Relaxed surfaces of HfZrN2IBr (P21/m)

Miller indices refer to the conventional cell with roughly a = 6.4 Å, b = 3.7 Å, c = 11.0 Å, beta = 101.2°. A slab's termination, or an adsorbate's site, needn't be the most stable one. Unless it was free, the lattice is the bulk crystal's, which may come from another functional.

A (001) slab (2 Br, 2 Hf, 2 I, 4 N and 2 Zr atoms), relaxed in r2SCAN:
12
Lattice="3.6815 0 0 0 6.3504 0 0 0 22.0434" pbc="T T F"
I 0.92 4.76 7.5
Br 2.761 1.595 7.792
Zr 2.761 5.828 9.729
Hf 0.92 2.638 9.754
N 0.92 0.536 10.157
N 2.761 3.693 10.158
N 0.92 2.658 11.885
N 2.761 5.814 11.887
Zr 0.92 0.523 12.315
Hf 2.761 3.712 12.29
Br 0.92 4.756 14.251
I 2.761 1.59 14.543
